Relaxed structures from a DFT study of interstitial O near the interface of amorphous Al2O3 on amorphous InGa3Zn2O8

They can include metastable forms and reference structures, such as a clean host or a free molecule. Learned potentials proposed many of the starting structures, and made any amorphous part.

A periodic cell (Al52Ga30In10O159Zn20, charge -2), relaxed in r2SCAN:
271
Lattice="11 0 0 0 11 0 0 0 25.3497" pbc="T T T"
Ga 8.365 3.924 0.226
O 7.846 9.395 0.192
O 0.269 9.893 0.242
In 2.498 3.899 0.451
O 5.564 7.192 0.643
Zn 3.598 0.676 0.707
Zn 7.541 0.358 0.76
Ga 9.558 9.094 0.909
Ga 5.534 5.241 0.96
Ga 3.449 7.35 0.994
O 3.674 5.468 1.144
O 8.933 5.491 1.118
O 5.779 3.19 1.232
O 1.512 7.734 1.187
In 10.975 6.201 1.287
O 9.014 2.828 1.553
O 0.359 0.946 1.707
O 2.994 2.283 1.688
Zn 10.947 2.828 1.658
O 3.295 10.053 1.688
Zn 1.423 9.737 1.879
O 8.951 10.545 2.119
O 6.264 0.382 2.238
O 0.78 4.432 2.27
O 9.811 7.811 2.295
Ga 6.039 2.139 2.711
Zn 8.222 6.343 2.74
O 6.011 5.552 2.765
O 3.937 7.795 2.776
Ga 10.253 0.405 3.116
O 7.243 7.994 3.103
Zn 8.873 3.576 3.322
Ga 5.61 7.294 3.428
Ga 3.843 9.816 3.425
Ga 2.886 2.01 3.492
In 7.266 10.014 3.514
O 0.332 9.833 3.569
Zn 4.708 4.573 3.813
O 0.83 6.693 3.771
O 7.335 2.531 3.926
Ga 10.631 8.079 3.935
O 4.66 2.538 3.953
Ga 1.22 4.742 4.036
O 2.856 0.299 4.07
O 9.933 1.874 4.157
Zn 2.685 7.108 4.236
O 8.753 5.23 4.274
O 5.391 9.654 4.391
O 1.766 2.943 4.542
O 3.038 5.232 4.519
O 2.906 8.851 4.996
O 8.66 10.666 4.964
Zn 1.56 10.305 5.057
Ga 8.314 1.532 5.176
O 5.177 7.159 5.233
O 5.817 4.377 5.427
O 10.033 8.082 5.651
Ga 5.449 2.581 5.833
O 0.551 4.8 5.798
O 6.559 1.06 5.948
Ga 4.535 8.749 5.991
In 7.753 4.95 6.12
O 8.611 2.835 6.519
In 2.393 3.866 6.455
Zn 4.858 5.789 6.522
Zn 10.798 6.464 6.58
O 3.754 2.184 6.723
Zn 10.39 3.514 6.653
In 9.116 9.639 6.771
O 0.921 10.493 6.8
O 4.482 10.339 7.005
Ga 6.273 10.775 7.243
Zn 2.18 0.905 7.295
O 7.114 9.145 7.265
O 9.415 5.328 7.363
O 1.373 7.198 7.419
O 0.962 2.535 7.502
O 5.991 3.144 7.67
O 3.523 5.072 7.665
O 6.505 5.888 7.665
O 4.294 7.951 7.794
Ga 1 8.917 7.805
O 8.943 0.323 8.12
O 10.22 8.881 8.437
Ga 4.632 1.983 8.477
In 7.867 2.249 8.535
Zn 2.9 6.685 8.608
O 6.15 0.853 8.768
In 6.236 7.709 8.814
Ga 3.955 9.726 8.765
O 3.301 0.716 8.941
Ga 5.781 4.608 9.017
O 2.174 9.35 9.103
Ga 0.49 2.619 9.307
Zn 8.997 5.123 9.259
O 9.75 3.136 9.427
O 7.42 4.043 9.697
Ga 9.609 0.024 9.841
O 4.631 3.225 9.84
O 5.47 9.459 9.826
O 1.717 3.908 9.852
O 5.039 6.134 9.906
O 7.959 7.223 9.913
Ga 9.646 7.928 9.903
O 0.274 0.882 9.999
O 10.378 6.28 10.192
Zn 1.967 0.014 10.271
Zn 6.274 0.09 10.621
O 8.179 1.012 10.622
O 2.435 6.901 10.692
Ga 3.168 3.313 10.871
O 9.806 9.487 10.982
In 0.949 5.399 11.162
O 3.027 9.886 11.423
In 9.079 2.7 11.548
O 2.486 1.773 11.604
Ga 4.338 6.404 11.621
Zn 7.75 6.288 11.674
O 10.994 3.534 11.932
Ga 2.27 8.356 11.93
O 5.335 1.014 12.081
O 3.467 4.711 12.068
O 8.364 4.574 12.264
O 6.018 6.953 12.326
Zn 3.632 0.282 12.573
O 10.236 1.165 12.838
Ga 1.025 1.587 12.771
Ga 9.84 9.093 12.821
O 8.481 7.835 12.941
O 3.507 7.484 13.023
O 0.644 8.318 12.955
O 0.651 5.637 13.263
Ga 6.189 1.912 13.384
O 1.893 0.109 13.539
Ga 6.709 8.243 13.482
O 5.997 3.728 13.638
Al 0.026 4.058 13.635
O 8.017 2.18 13.657
Zn 4.131 4.21 13.76
O 6.592 10.037 13.765
Al 7.851 4.105 13.871
O 1.25 2.874 14.075
Al 0.735 7.056 14.239
O 9.729 10.034 14.402
Ga 9.447 0.98 14.564
O 9.58 4.067 14.642
O 7.51 5.613 14.825
Al 3.754 7.519 14.828
O 5.529 1.388 15.105
O 4.221 5.728 15.058
O 5.798 7.628 15.082
O 3.369 9.328 15.101
Al 2.004 10.504 15.151
O 2.098 6.801 15.277
O 10.361 7.293 15.288
Al 6.494 10.865 15.284
O 3.311 3.446 15.491
Al 5.895 5.813 15.642
Al 8.814 6.497 15.72
Al 1.468 2.526 15.835
O 8.091 0.381 15.897
O 10.564 1.911 15.919
Al 2.577 5.142 15.894
Al 9.98 9.009 15.889
O 2.326 0.98 16.053
O 8.319 8.221 16.101
O 0.688 9.679 16.059
Al 4.814 2.713 16.157
O 0.895 4.292 16.176
Al 9.896 3.59 16.411
O 5.859 4.134 16.481
O 5.774 9.83 16.497
Al 6.634 8.24 16.723
Al 4.104 9.397 16.729
O 8.165 2.886 16.949
O 9.049 5.206 16.948
O 4.116 7.685 17.012
O 6.728 6.397 17.19
Al 7.383 4.43 17.362
Al 8.059 1.221 17.466
O 2.731 5.333 17.636
O 4.395 1.962 17.66
O 2.95 10.219 17.657
O 1.632 2.541 17.826
Al 1.193 9.634 17.792
Al 2.764 1.045 17.927
O 10.383 3.475 18.235
Al 1.26 4.366 18.221
Al 2.967 7.006 18.16
O 1.497 7.969 18.237
O 10.289 9.123 18.156
O 6.628 0.63 18.323
O 9.448 0.828 18.492
O 6.938 8.569 18.453
O 0.973 0.216 18.613
Al 0.015 1.821 18.563
O 0.2 5.758 18.572
Al 7.333 6.862 18.93
Al 9.555 5.075 18.963
Al 10.839 7.454 18.963
O 7.594 4.788 19.085
O 9.075 6.882 19.109
Al 5.231 1.569 19.208
Al 6.471 10.081 19.388
Al 9.552 10.264 19.36
O 3.497 0.948 19.673
O 4.817 9.366 19.652
O 3.555 6.832 19.795
O 1.947 4.275 20.034
O 6.058 2.919 20.128
O 6.047 6.455 20.086
O 8.053 10.095 20.233
O 0.547 1.904 20.284
Al 1.069 0.161 20.499
Al 6.231 4.711 20.517
O 5.813 0.474 20.618
Al 4.997 7.844 20.65
O 2.188 9.753 20.589
O 9.873 4.71 20.683
O 0.281 7.502 20.682
Al 3.867 10.479 20.681
Al 3.021 5.496 20.794
O 10.522 10.339 20.798
Al 1.397 3.069 21.225
O 4.446 4.593 21.363
Al 6.653 1.827 21.488
Al 0.141 5.831 21.544
Al 1.822 8.159 21.538
O 6.352 8.591 21.603
O 1.905 6.261 21.926
O 3.682 8.244 21.889
Al 7.699 9.584 21.898
O 8.332 2.353 21.973
O 7.267 4.886 22.027
Al 8.951 4.222 22.146
O 2.765 2.465 22.243
O 1.106 0.394 22.296
O 0.519 4.015 22.395
O 4.01 10.959 22.479
Al 10.713 10.177 22.609
Al 4.208 3.409 22.667
O 9.182 9.06 22.727
O 7.187 0.113 22.848
O 5.697 2.467 22.847
O 9.86 6.042 22.765
O 0.9 8.822 23.035
Al 2.576 0.845 23.051
Al 6.641 5.771 23.441
O 5.068 6.386 23.353
Al 8.52 1.375 23.473
Al 4.284 7.908 23.484
Al 5.459 10.823 23.534
Al 9.316 7.473 23.556
O 10.023 0.487 23.867
O 9.323 3.767 23.93
O 7.64 7.118 24.035
Al 0.091 3.987 24.072
O 5.448 9.155 24.125
O 4.091 3.494 24.428
O 2.949 8.001 24.623
O 2.172 0.552 24.702
Al 5.749 2.609 24.797
O 6.679 4.581 24.82
Al 1.122 8.376 24.783
O 5.166 0.873 24.914
O 7.566 1.921 24.868
O 0.585 2.596 25.044
O 0.955 5.186 25.007
O 10.332 7.701 24.987
Al 6.642 8.216 25.055
Al 0.453 0.748 25.204

A periodic cell (Al52Ga30In10O159Zn20, charge -1, net moment 1 μB), relaxed in r2SCAN:
271
Lattice="11 0 0 0 11 0 0 0 25.3497" pbc="T T T"
Ga 8.352 3.883 0.211
O 7.831 9.391 0.222
O 0.262 9.893 0.266
In 2.501 3.894 0.435
Zn 3.586 0.695 0.723
O 5.568 7.184 0.681
Zn 7.502 0.354 0.759
Ga 9.549 9.104 0.918
Ga 5.529 5.234 0.962
Ga 3.429 7.329 1.008
O 8.9 5.457 1.132
O 5.759 3.186 1.237
O 3.666 5.454 1.165
In 10.935 6.191 1.249
O 1.491 7.716 1.203
O 9.029 2.805 1.556
O 0.343 0.965 1.733
O 2.956 2.303 1.725
Zn 10.965 2.851 1.663
O 3.276 10.096 1.74
Zn 1.422 9.703 1.886
O 8.939 10.561 2.138
O 6.228 0.381 2.245
O 0.72 4.474 2.323
O 9.808 7.802 2.305
Ga 5.988 2.135 2.717
Zn 8.215 6.383 2.726
O 5.993 5.54 2.777
O 3.911 7.798 2.782
Ga 10.252 0.4 3.133
O 7.224 8.002 3.115
Zn 8.775 3.667 3.226
Ga 5.591 7.293 3.401
Ga 2.832 2.036 3.528
Ga 3.83 9.855 3.467
In 7.247 10.02 3.508
O 0.322 9.83 3.568
Zn 4.678 4.591 3.824
O 7.345 2.519 3.881
O 0.85 6.724 3.891
Ga 10.621 8.082 3.947
O 4.621 2.562 3.971
O 2.843 0.339 4.14
Ga 1.167 4.81 4.079
O 9.985 1.85 4.268
O 8.764 5.252 4.25
Zn 2.728 7.109 4.29
O 5.386 9.674 4.415
O 1.659 2.943 4.59
O 2.998 5.199 4.587
O 2.912 8.873 5.012
O 8.629 10.688 4.954
Zn 1.535 10.284 5.056
Ga 8.237 1.538 5.186
O 5.113 7.159 5.207
O 5.837 4.391 5.418
O 10.033 8.095 5.66
O 0.412 4.713 5.841
O 6.523 1.091 5.949
Ga 5.418 2.615 5.851
Zn 10.704 2.81 5.896
Ga 4.546 8.77 6.007
In 7.805 4.881 6.092
O 8.723 2.867 6.469
In 2.362 3.913 6.529
Zn 4.885 5.809 6.521
Zn 10.777 6.418 6.569
O 3.761 2.238 6.751
In 9.085 9.623 6.757
O 0.935 10.496 6.8
O 4.464 10.368 7.016
O 7.079 9.155 7.238
Zn 2.297 0.837 7.266
Ga 6.263 10.796 7.253
O 1.003 2.42 7.389
O 9.197 5.714 7.413
O 1.335 7.18 7.411
O 6.511 5.902 7.645
O 6.029 3.172 7.665
O 3.533 5.132 7.664
O 4.314 7.963 7.794
Ga 0.981 8.918 7.791
O 8.937 0.335 8.063
O 10.21 8.932 8.45
Ga 4.665 1.996 8.497
In 7.926 2.273 8.5
Zn 2.899 6.737 8.628
O 6.183 0.883 8.764
In 6.253 7.726 8.831
Ga 3.966 9.742 8.794
O 3.342 0.716 8.961
Ga 5.8 4.625 9.03
O 2.181 9.339 9.072
Ga 0.471 2.605 9.17
Zn 9.053 5.104 9.265
O 9.763 3.166 9.406
O 7.446 4.066 9.666
O 4.636 3.255 9.832
O 1.709 3.875 9.766
O 5.5 9.483 9.819
Ga 9.627 10.994 9.784
O 0.273 0.883 9.909
O 5.057 6.148 9.902
O 7.961 7.248 9.936
Ga 9.653 7.926 9.9
O 10.408 6.283 10.16
Zn 1.954 0.026 10.256
Zn 6.319 0.11 10.619
O 8.22 1.01 10.581
O 2.435 6.897 10.669
Ga 3.144 3.302 10.835
O 9.823 9.488 10.972
In 0.965 5.372 11.14
O 3.022 9.881 11.385
O 2.485 1.761 11.578
In 9.123 2.669 11.553
Ga 4.343 6.396 11.621
Zn 7.76 6.285 11.682
O 0.024 3.536 11.922
Ga 2.266 8.354 11.917
O 3.443 4.702 12.039
O 5.347 1.017 12.06
O 8.379 4.558 12.236
O 6.021 6.94 12.326
Zn 3.649 0.267 12.546
O 10.257 1.165 12.83
Ga 1.047 1.585 12.774
Ga 9.844 9.095 12.811
O 8.485 7.835 12.931
O 0.649 8.322 12.945
O 3.507 7.483 13.004
O 0.657 5.641 13.242
Ga 6.191 1.915 13.373
O 1.918 0.102 13.524
Ga 6.713 8.242 13.476
O 8.024 2.175 13.636
O 5.999 3.733 13.61
Al 0.041 4.063 13.629
Zn 4.125 4.204 13.739
O 6.591 10.036 13.752
Al 7.859 4.103 13.85
O 1.262 2.874 14.071
Al 0.739 7.055 14.228
O 9.733 10.038 14.388
Ga 9.452 0.98 14.559
O 9.588 4.064 14.626
O 7.517 5.611 14.807
Al 3.757 7.515 14.815
O 4.225 5.723 15.037
O 5.533 1.39 15.091
O 5.798 7.627 15.072
O 3.37 9.321 15.091
Al 2.008 10.499 15.142
O 2.102 6.797 15.265
O 10.362 7.293 15.274
Al 6.496 10.865 15.273
O 3.314 3.445 15.483
Al 5.899 5.808 15.624
Al 8.816 6.496 15.71
Al 1.473 2.524 15.833
O 8.092 0.381 15.888
O 10.567 1.909 15.91
Al 2.581 5.14 15.887
Al 9.981 9.008 15.872
O 2.328 0.974 16.047
Al 4.816 2.712 16.148
O 8.321 8.221 16.09
O 0.688 9.678 16.052
O 0.897 4.29 16.17
Al 9.9 3.589 16.402
O 5.864 4.132 16.465
O 5.775 9.831 16.487
Al 6.634 8.239 16.711
Al 4.105 9.394 16.717
O 8.17 2.885 16.943
O 9.054 5.205 16.939
O 4.121 7.683 17.008
O 6.733 6.395 17.176
Al 7.386 4.429 17.351
Al 8.064 1.22 17.458
O 2.732 5.333 17.631
O 4.398 1.96 17.652
O 2.956 10.213 17.655
O 1.633 2.536 17.821
Al 1.193 9.632 17.786
Al 2.767 1.041 17.922
O 10.385 3.472 18.231
Al 1.262 4.362 18.216
Al 2.971 7.006 18.155
O 1.498 7.967 18.238
O 10.29 9.12 18.16
O 6.631 0.633 18.321
O 6.936 8.569 18.442
O 9.446 0.821 18.494
O 0.976 0.211 18.615
Al 0.016 1.816 18.562
O 0.204 5.754 18.583
Al 7.333 6.861 18.917
Al 9.554 5.07 18.96
Al 10.838 7.454 18.958
O 7.591 4.788 19.077
O 9.076 6.879 19.104
Al 5.231 1.574 19.201
Al 6.473 10.087 19.368
Al 9.545 10.255 19.363
O 3.503 0.951 19.669
O 4.83 9.366 19.676
O 3.555 6.833 19.794
O 1.951 4.268 20.032
O 6.049 2.928 20.129
O 6.052 6.462 20.085
O 8.043 10.074 20.239
O 0.545 1.897 20.285
Al 1.064 0.155 20.501
Al 6.233 4.718 20.51
O 5.815 0.48 20.621
O 2.196 9.757 20.604
O 9.863 4.708 20.685
O 0.276 7.504 20.684
Al 4.994 7.84 20.659
Al 3.874 10.491 20.683
Al 3.017 5.496 20.788
O 10.516 10.333 20.803
Al 1.397 3.064 21.22
O 4.445 4.605 21.373
Al 6.643 1.838 21.485
Al 0.131 5.828 21.54
Al 1.821 8.159 21.541
O 6.34 8.567 21.651
O 1.894 6.259 21.918
O 3.676 8.222 21.904
Al 7.687 9.575 21.906
O 8.322 2.345 21.981
O 7.261 4.885 22.03
Al 8.942 4.212 22.143
O 2.761 2.457 22.246
O 1.096 0.389 22.305
O 0.519 4.009 22.393
O 4.006 10.954 22.49
Al 10.706 10.174 22.612
Al 4.202 3.406 22.661
O 9.174 9.058 22.737
O 9.863 6.04 22.774
O 7.181 0.098 22.872
O 5.691 2.465 22.853
O 0.894 8.817 23.046
Al 2.568 0.838 23.058
Al 6.636 5.766 23.447
O 5.06 6.38 23.408
Al 8.507 1.357 23.474
Al 4.276 7.906 23.5
Al 5.451 10.816 23.548
Al 9.307 7.471 23.556
O 10.015 0.483 23.885
O 9.322 3.763 23.929
Al 0.088 3.979 24.064
O 7.637 7.109 24.053
O 5.433 9.151 24.155
O 4.081 3.488 24.428
O 2.94 8.001 24.648
O 2.165 0.556 24.717
Al 5.739 2.611 24.792
O 6.668 4.564 24.822
Al 1.113 8.375 24.79
O 5.163 0.873 24.93
O 7.563 1.929 24.876
O 0.951 5.175 25.012
O 10.318 7.702 24.997
O 0.582 2.598 25.057
Al 6.632 8.205 25.069
Al 0.442 0.749 25.217

A periodic cell (Al52Ga30In10O159Zn20, charge -1, net moment 1 μB), relaxed in r2SCAN:
271
Lattice="11 0 0 0 11 0 0 0 25.3497" pbc="T T T"
Ga 8.366 3.898 0.218
O 7.847 9.389 0.221
O 0.274 9.896 0.262
In 2.506 3.893 0.448
Zn 7.523 0.348 0.749
Zn 3.599 0.693 0.711
O 5.581 7.187 0.683
Ga 9.566 9.098 0.922
Ga 5.537 5.229 0.957
Ga 3.447 7.336 0.99
O 8.933 5.464 1.145
O 5.779 3.182 1.235
O 3.678 5.46 1.157
O 1.511 7.722 1.19
In 10.973 6.191 1.27
O 9.027 2.82 1.571
O 0.359 0.967 1.73
O 2.995 2.298 1.72
Zn 10.96 2.851 1.675
O 3.296 10.089 1.719
Zn 1.441 9.706 1.878
O 8.961 10.562 2.137
O 6.243 0.372 2.227
O 0.781 4.451 2.315
O 9.836 7.806 2.318
Ga 6.014 2.123 2.707
Zn 8.257 6.4 2.742
O 6.013 5.53 2.769
O 3.932 7.804 2.766
Ga 10.281 0.391 3.134
O 7.24 8.011 3.087
Zn 8.751 3.695 3.235
Ga 5.613 7.287 3.362
Ga 3.854 9.851 3.445
Ga 2.873 2.027 3.521
In 7.267 10.024 3.498
O 0.354 9.827 3.566
Zn 4.732 4.579 3.843
O 0.893 6.706 3.828
O 7.371 2.487 3.88
O 4.663 2.555 3.978
Ga 10.673 8.071 3.954
O 2.874 0.33 4.123
Ga 1.228 4.793 4.077
O 10.028 1.836 4.276
O 8.76 5.263 4.273
Zn 2.754 7.109 4.267
O 5.404 9.712 4.413
O 1.73 2.934 4.597
O 3.059 5.207 4.615
O 2.928 8.871 4.994
O 8.642 10.679 4.957
Zn 1.565 10.296 5.056
Ga 8.289 1.536 5.186
O 5.157 7.188 5.174
O 5.892 4.377 5.448
O 10.113 8.094 5.675
Ga 5.465 2.613 5.846
O 0.493 4.716 5.825
Zn 10.736 2.853 5.879
O 6.577 1.119 5.998
Ga 4.559 8.787 5.982
In 7.845 4.934 6.166
O 8.764 2.859 6.473
In 2.405 3.927 6.545
Zn 4.893 5.841 6.463
Zn 10.805 6.386 6.636
In 9.108 9.596 6.744
O 3.835 2.265 6.782
O 0.953 10.486 6.8
O 4.475 10.387 7.002
O 7.097 9.152 7.231
Ga 6.274 10.785 7.248
Zn 2.283 0.848 7.295
O 1.017 2.437 7.408
O 9.229 5.718 7.451
O 1.389 7.151 7.453
O 3.647 5.081 7.721
O 6.441 5.912 7.694
O 6.125 3.206 7.756
O 4.308 7.987 7.762
Ga 1.003 8.89 7.78
O 8.953 0.308 8.053
Ga 4.686 1.986 8.523
In 7.952 2.213 8.462
O 10.23 8.943 8.467
Zn 2.948 6.733 8.662
O 6.193 0.873 8.766
In 6.241 7.738 8.809
Ga 3.961 9.745 8.771
Ga 5.548 4.708 8.948
O 3.349 0.721 8.965
O 2.178 9.366 9.065
Ga 0.399 2.637 9.159
Zn 8.984 5.17 9.251
O 9.662 3.179 9.418
O 7.304 4.218 9.72
O 4.575 3.269 9.83
O 1.641 3.894 9.782
O 5.486 9.485 9.809
Ga 9.636 10.961 9.771
O 0.245 0.914 9.916
O 4.917 6.23 9.907
Ga 9.637 7.937 9.9
O 7.928 7.299 9.951
Zn 1.938 0.039 10.239
O 10.325 6.284 10.235
Zn 6.318 0.085 10.619
O 8.214 0.988 10.561
O 2.357 6.915 10.703
Ga 3.081 3.309 10.838
O 9.818 9.487 10.991
In 0.916 5.392 11.161
O 2.988 9.884 11.385
O 2.462 1.753 11.577
In 9.143 2.588 11.592
Zn 7.739 6.322 11.677
Ga 4.294 6.419 11.654
O 10.972 3.556 11.943
Ga 2.225 8.369 11.934
O 5.337 1.006 12.045
O 3.412 4.703 12.044
O 8.249 4.503 12.128
O 5.992 6.935 12.337
Zn 3.648 0.249 12.537
O 10.262 1.123 12.842
Ga 1.051 1.544 12.792
Ga 9.825 9.088 12.831
O 8.463 7.827 12.946
O 3.479 7.504 13.023
O 0.621 8.322 12.972
O 0.657 5.637 13.272
Ga 6.172 1.892 13.37
O 1.929 0.08 13.536
Ga 6.687 8.238 13.485
O 8.011 2.157 13.603
O 5.971 3.709 13.615
Al 0.051 4.055 13.656
Zn 4.1 4.192 13.736
Al 7.817 4.095 13.809
O 6.573 10.035 13.754
O 1.266 2.851 14.06
Al 0.726 7.056 14.252
O 9.715 10.025 14.414
Ga 9.443 0.958 14.573
O 9.55 4.054 14.58
O 7.497 5.609 14.771
Al 3.745 7.517 14.833
O 4.208 5.719 15.029
O 5.518 1.38 15.09
O 5.781 7.622 15.077
O 3.375 9.32 15.11
Al 2.014 10.491 15.159
O 2.091 6.806 15.286
O 10.347 7.287 15.292
Al 6.48 10.857 15.28
O 3.3 3.44 15.485
Al 5.885 5.8 15.613
Al 8.789 6.496 15.697
Al 1.468 2.522 15.829
O 8.074 0.385 15.888
O 10.552 1.913 15.893
Al 2.563 5.138 15.881
Al 9.973 8.999 15.908
O 2.319 0.975 16.052
Al 4.805 2.707 16.147
O 0.871 4.287 16.124
O 8.301 8.218 16.087
O 0.686 9.672 16.053
Al 9.879 3.589 16.383
O 5.854 4.128 16.456
O 5.769 9.823 16.497
Al 6.622 8.229 16.717
Al 4.102 9.386 16.74
O 8.157 2.881 16.935
O 9.038 5.197 16.912
O 4.114 7.672 17.015
O 6.728 6.383 17.165
Al 7.374 4.426 17.346
Al 8.049 1.22 17.461
O 2.711 5.322 17.624
O 4.39 1.96 17.654
O 2.946 10.216 17.657
O 1.621 2.544 17.812
Al 1.19 9.632 17.787
Al 2.759 1.044 17.924
O 10.275 9.12 18.137
O 10.374 3.473 18.217
Al 1.252 4.359 18.229
Al 2.955 6.995 18.155
O 1.488 7.966 18.235
O 6.621 0.627 18.321
O 6.925 8.555 18.447
O 9.44 0.823 18.485
O 0.966 0.214 18.608
Al 0.005 1.819 18.56
O 0.194 5.75 18.566
Al 7.328 6.849 18.916
Al 9.548 5.066 18.956
Al 10.832 7.447 18.955
O 7.59 4.785 19.07
O 9.07 6.874 19.092
Al 5.225 1.57 19.205
Al 6.466 10.077 19.375
Al 9.544 10.258 19.355
O 3.493 0.95 19.671
O 4.815 9.365 19.655
O 3.548 6.824 19.788
O 1.945 4.269 20.034
O 6.051 2.921 20.128
O 6.044 6.451 20.08
O 8.044 10.079 20.229
O 0.543 1.902 20.279
Al 1.064 0.158 20.496
Al 6.228 4.71 20.516
O 5.808 0.474 20.619
Al 4.992 7.84 20.644
O 2.188 9.753 20.594
O 9.866 4.709 20.68
O 0.273 7.502 20.676
Al 3.868 10.483 20.68
Al 3.015 5.494 20.795
O 10.516 10.336 20.794
Al 1.394 3.063 21.225
O 4.443 4.599 21.373
Al 6.648 1.829 21.486
Al 0.133 5.832 21.537
Al 1.817 8.154 21.533
O 6.34 8.576 21.621
O 1.895 6.257 21.923
O 3.678 8.225 21.89
Al 7.69 9.573 21.896
O 8.328 2.348 21.978
O 7.265 4.885 22.028
Al 8.95 4.216 22.144
O 2.762 2.461 22.248
O 1.099 0.393 22.297
O 0.512 4.006 22.394
O 4.005 10.951 22.486
Al 10.708 10.175 22.606
Al 4.205 3.406 22.668
O 9.176 9.059 22.731
O 9.863 6.042 22.77
O 7.185 0.103 22.857
O 5.696 2.466 22.851
O 0.895 8.819 23.038
Al 2.57 0.839 23.053
Al 6.643 5.768 23.445
O 5.067 6.381 23.401
Al 8.516 1.36 23.47
Al 4.286 7.908 23.484
Al 5.456 10.814 23.538
Al 9.316 7.473 23.558
O 10.022 0.483 23.879
O 9.327 3.769 23.934
O 7.644 7.112 24.049
Al 0.094 3.983 24.07
O 5.448 9.149 24.143
O 4.091 3.488 24.434
O 2.951 8.007 24.631
O 2.17 0.561 24.711
Al 5.751 2.606 24.791
O 6.683 4.571 24.825
Al 1.122 8.377 24.782
O 5.173 0.87 24.92
O 7.575 1.925 24.874
O 0.961 5.178 25.013
O 10.328 7.703 24.998
O 0.583 2.601 25.063
Al 6.643 8.208 25.068
Al 0.449 0.752 25.217
